Relaxed surfaces of PbSc3Te6 (R-3)

Miller indices refer to the conventional cell with roughly a = 7.4 Å, c = 40.7 Å. A slab's termination, or an adsorbate's site, needn't be the most stable one. Unless it was free, the lattice is the bulk crystal's, which may come from another functional.

A (10-14) slab (4 Pb, 12 Sc and 24 Te atoms), relaxed in r2SCAN:
40
Lattice="7.3893 0 0 0 16.0277 0 0 0 25.7992" pbc="T T F"
Te 3.193 14.844 7.383
Te 6.222 2.203 7.513
Pb 3.797 9.076 8.255
Sc 4.003 1.176 8.68
Te 1.488 7.319 8.976
Te 2.436 3.418 9.448
Te 2.299 11.365 9.38
Te 1.389 15.357 9.431
Sc 7.301 2.065 10.048
Sc 3.728 13.864 10.187
Sc 0.259 9.598 10.282
Te 6.025 12.06 10.426
Sc 3.508 5.841 10.522
Te 5.088 8.283 10.889
Te 5.265 0.147 10.982
Te 6.058 4.492 11.177
Sc 3.861 10.79 11.96
Pb 3.728 2.602 12.377
Te 1.407 9.418 12.793
Te 0.785 1.618 12.933
Te 2.91 13.404 12.866
Te 2.288 5.603 13.006
Pb 7.356 12.42 13.422
Sc 7.223 4.231 13.84
Te 5.026 10.53 14.622
Te 5.819 14.874 14.818
Te 5.996 6.739 14.91
Sc 0.186 9.18 15.277
Te 5.059 2.962 15.374
Sc 3.435 5.424 15.517
Sc 7.356 1.158 15.613
Sc 3.783 12.957 15.751
Te 1.396 3.657 16.419
Te 1.259 11.604 16.351
Te 2.306 15.693 16.368
Te 2.206 7.703 16.823
Sc 7.081 13.846 17.119
Pb 7.287 5.946 17.544
Te 4.862 12.819 18.287
Te 0.501 0.178 18.416

A (10-14) slab (4 Pb, 12 Sc and 24 Te atoms), relaxed in r2SCAN:
40
Lattice="7.3893 0 0 0 16.0277 0 0 0 25.7941" pbc="T T F"
Te 6.086 8.95 7.362
Te 6.348 1.993 8.033
Pb 3.922 15.949 8.243
Sc 3.857 8.023 8.609
Te 1.623 6.302 8.854
Te 1.434 14.062 9.054
Te 2.411 10.284 9.443
Te 2.449 2.173 9.506
Sc 7.313 8.698 9.826
Sc 0.253 0.361 10.066
Sc 3.451 4.754 10.355
Te 6.034 3.153 10.527
Sc 3.491 12.759 10.556
Te 5.201 6.945 10.83
Te 5.096 15.166 10.939
Te 6.048 11.235 11.057
Sc 3.857 1.579 12.067
Pb 3.651 9.457 12.173
Te 1.342 0.275 12.732
Te 0.719 8.38 12.781
Te 2.975 4.241 13.013
Te 2.353 12.346 13.062
Pb 0.044 3.164 13.621
Sc 7.227 11.042 13.728
Te 5.036 1.386 14.737
Te 5.988 13.483 14.855
Te 5.883 5.676 14.964
Sc 0.204 15.89 15.238
Te 5.05 9.468 15.267
Sc 0.244 7.867 15.439
Sc 3.442 12.26 15.728
Sc 3.771 3.923 15.968
Te 1.245 10.448 16.288
Te 1.284 2.337 16.351
Te 2.26 14.586 16.74
Te 2.071 6.319 16.941
Sc 7.227 4.598 17.185
Pb 7.162 12.7 17.551
Te 4.736 10.628 17.761
Te 4.998 3.671 18.432

A (1 1 -2 12) slab (10 Pb, 30 Sc and 60 Te atoms), relaxed in r2SCAN:
100
Lattice="12.7987 0 0 4.2662 20.0623 0 0 0 26.1564" pbc="T T F"
Te 1.385 3.333 7.219
Te 14.727 12.837 7.549
Te 5.741 2.956 7.62
Te 11.437 3.214 7.626
Te 10.721 13.163 7.579
Te 6.397 13.06 7.691
Te 4.987 17.144 7.681
Pb 8.499 5.129 7.792
Te 11.298 17.441 7.751
Te 2.288 7.349 7.879
Sc 6.46 0.108 8.245
Sc 12.749 15.012 8.157
Pb 8.645 15.209 8.207
Te 15.037 17.147 8.24
Sc 4.12 14.53 8.27
Sc 4.389 5.411 8.415
Te 6.472 7.243 8.449
Sc 12.832 5.62 8.473
Te 10.589 7.327 8.459
Sc 14.947 10.122 8.636
Te 8.614 0.831 9.716
Te 4.57 0.237 10.22
Te 12.487 0.306 10.178
Pb 2.097 2.31 10.219
Te 4.374 10.326 10.245
Te 12.678 10.261 10.207
Te 8.521 10.415 10.23
Sc 10.63 12.421 10.403
Sc 8.589 7.494 10.548
Sc 6.444 12.438 10.497
Sc 4.136 17.495 10.526
Sc 6.369 2.62 10.611
Sc 10.776 2.585 10.616
Te 8.581 4.525 10.787
Te 12.578 14.736 10.916
Te 4.484 14.622 11.046
Te 4.29 4.62 11.062
Te 12.806 4.606 11.114
Pb 14.869 12.631 11.051
Te 8.531 14.375 11.119
Te 6.387 18.068 12.248
Te 6.452 7.594 12.727
Te 10.673 7.627 12.745
Te 2.117 7.659 12.738
Te 15.192 17.634 12.741
Te 10.334 17.609 12.846
Pb 12.78 19.605 12.76
Sc 2.133 4.743 13.078
Sc 4.313 9.56 13.076
Sc 12.793 9.625 13.062
Sc 10.666 14.774 13.078
Sc 8.539 19.923 13.094
Sc 17.018 19.988 13.081
Te 10.997 11.94 13.31
Te 2.149 1.828 13.418
Te 6.392 1.859 13.411
Te 10.613 1.893 13.429
Pb 8.551 9.944 13.396
Te 6.139 11.915 13.416
Te 14.944 11.48 13.908
Te 4.259 4.881 15.043
Te 12.8 15.173 15.037
Te 12.775 4.866 15.094
Te 4.048 14.927 15.11
Pb 6.462 16.918 15.105
Te 8.754 14.813 15.241
Te 8.484 4.961 15.369
Sc 6.289 6.902 15.541
Sc 10.696 6.866 15.545
Sc 8.476 1.992 15.608
Sc 4.396 12.054 15.63
Sc 14.887 17.111 15.659
Sc 10.701 17.128 15.754
Pb 2.169 7.177 15.937
Te 12.495 9.249 15.936
Te 12.81 19.134 15.926
Te 4.158 19.223 15.911
Te 8.653 19.287 15.949
Te 4.578 9.181 15.979
Te 8.451 8.656 16.44
Sc 6.384 19.427 17.52
Te 6.476 2.159 17.698
Te 10.593 2.243 17.708
Sc 4.233 3.867 17.684
Sc 12.676 4.076 17.742
Sc 10.605 9.379 17.911
Te 6.294 12.402 17.917
Pb 12.687 14.339 17.949
Sc 4.412 15.019 17.886
Sc 8.582 14.537 17.999
Te 1.978 2.138 18.277
Pb 8.566 4.358 18.365
Te 10.033 12.108 18.405
Te 5.628 6.272 18.53
Te 11.324 6.53 18.536
Te 3.545 12.405 18.475
Te 14.934 16.488 18.466
Te 10.61 16.386 18.578
Te 6.604 16.712 18.607
Te 2.881 6.154 18.938

A (01-18) slab (6 Pb, 18 Sc and 36 Te atoms), relaxed in r2SCAN:
60
Lattice="7.3893 0 0 0 21.8013 0 0 0 27.7115" pbc="T T F"
Te 4.911 4.684 7.468
Te 1.259 2.603 8.182
Te 5.673 7.251 8.211
Te 1.469 12.948 8.442
Pb 0.381 15.692 8.644
Sc 7.298 4.937 9.054
Te 3.177 16.707 9.184
Te 4.372 0.346 9.667
Te 4.955 11.23 9.779
Sc 3.477 3.356 9.852
Sc 3.647 13.931 9.992
Te 2.305 6.01 10.103
Sc 3.511 19.433 10.101
Sc 3.811 8.445 10.194
Pb 7.318 1.335 10.71
Sc 0.107 12.267 10.934
Te 1.303 9.584 11.115
Te 6.189 14.899 11.174
Te 5.943 4.119 11.37
Te 1.274 20.272 11.385
Te 5.048 19.081 12.319
Te 2.35 2.527 12.415
Te 2.399 13.689 12.443
Te 5.044 7.845 12.632
Sc 3.664 21.76 12.568
Pb 3.799 10.894 12.78
Sc 0.132 8.89 13.706
Te 6.649 11.677 13.731
Te 6.114 0.842 13.834
Sc 0 3.53 13.856
Te 1.276 6.218 13.878
Sc 0 14.431 13.856
Te 0.741 17.184 13.98
Sc 7.257 19.972 14.005
Pb 3.591 17.967 14.931
Sc 3.726 7.101 15.144
Te 2.346 21.017 15.08
Te 5.039 4.533 15.296
Te 4.99 15.172 15.268
Te 2.341 9.78 15.392
Te 1.447 2.941 16.342
Te 6.116 8.59 16.326
Te 1.2 13.963 16.538
Te 6.086 19.277 16.597
Sc 7.282 16.594 16.777
Pb 0.071 5.725 17.002
Sc 3.578 20.416 17.518
Te 5.085 1.05 17.609
Sc 3.879 9.429 17.611
Sc 3.742 14.93 17.72
Sc 3.913 3.704 17.86
Te 2.434 17.631 17.932
Te 3.018 6.714 18.045
Te 4.212 12.154 18.527
Sc 0.091 2.123 18.657
Pb 7.008 13.169 19.068
Te 5.92 15.914 19.269
Te 6.13 4.457 19.529
Te 1.716 21.61 19.5
Te 2.478 2.376 20.244

A (11-26) slab (8 Pb, 24 Sc and 48 Te atoms), relaxed in r2SCAN with the first 36 atoms held:
80
Lattice="12.7987 0 0 4.2662 15.4495 0 0 0 26.7151" pbc="T T F"
Te 6.719 13.483 11.877
Te 14.624 13.493 11.858
Te 4.287 5.773 12.072
Te 8.528 5.76 12.095
Te 12.783 5.777 12.064
Pb 10.666 3.353 12.163
Sc 8.532 11.206 12.233
Sc 12.799 11.173 12.215
Te 4.278 1.767 12.289
Te 10.654 13.228 12.345
Sc 2.133 3.822 12.419
Sc 6.399 3.789 12.401
Te 6.404 9.235 12.539
Pb 4.266 11.642 12.471
Te 10.645 9.222 12.562
Te 14.947 9.218 12.57
Te 8.212 1.512 12.757
Te 13.107 1.502 12.776
Sc 10.666 6.614 13.939
Sc 12.799 14.339 13.939
Te 8.224 11.726 15.103
Te 13.119 11.716 15.121
Te 2.128 3.993 15.34
Te 6.384 4.01 15.309
Te 10.686 4.006 15.317
Pb 4.266 1.586 15.408
Te 10.678 0 15.534
Sc 6.399 9.406 15.46
Sc 14.932 9.439 15.478
Sc 12.799 2.022 15.645
Te 4.254 11.461 15.59
Sc 8.532 2.055 15.664
Pb 10.666 9.875 15.715
Te 4.246 7.455 15.807
Te 8.548 7.451 15.814
Te 12.804 7.468 15.783
Te 13.021 14.881 8.047
Te 10.638 7.095 8.109
Te 8.066 15.086 8.45
Te 2.065 7.43 8.806
Te 6.412 7.379 8.808
Te 10.648 3.418 8.875
Te 4.268 14.99 8.888
Pb 4.141 5.233 9.013
Te 4.187 10.979 9.178
Sc 6.285 12.98 9.159
Sc 14.986 13.082 9.158
Sc 8.504 5.477 9.3
Sc 12.799 5.53 9.296
Te 8.395 10.861 9.278
Te 12.874 10.931 9.272
Pb 10.525 13.366 9.274
Te 6.709 3.201 9.442
Te 1.73 3.266 9.463
Sc 10.668 9.355 9.676
Sc 8.862 1.525 9.855
Sc 2.134 0.662 10.619
Sc 4.263 8.357 10.572
Te 6.117 15.1 15.831
Te 10.885 15.087 15.866
Sc 6.381 12.53 17.223
Sc 4.249 4.898 17.3
Te 6.694 9.935 18.392
Te 14.57 10.05 18.358
Sc 2.077 0.418 18.523
Te 12.77 2.287 18.531
Sc 13.038 7.705 18.546
Pb 10.812 0.017 18.565
Sc 6.282 0.255 18.556
Te 8.435 2.059 18.574
Te 4.263 2.247 18.648
Sc 8.317 7.635 18.562
Pb 4.11 8.081 18.809
Te 2.122 5.701 19.113
Te 6.337 5.74 19.132
Te 11.091 13.012 19.107
Te 10.666 9.338 19.297
Te 8.308 13.549 19.312
Te 5.002 13.612 19.501
Te 10.676 6.574 19.792
